Relaxed crystal structures

SiC (F-43m), no spin, relaxed in r2SCAN:
{"group": "F-43m", "cell": {"a": 4.356}, "sites": [["Si", "4a", 0, 0, 0], ["C", "4c", 0.25, 0.25, 0.25]]}
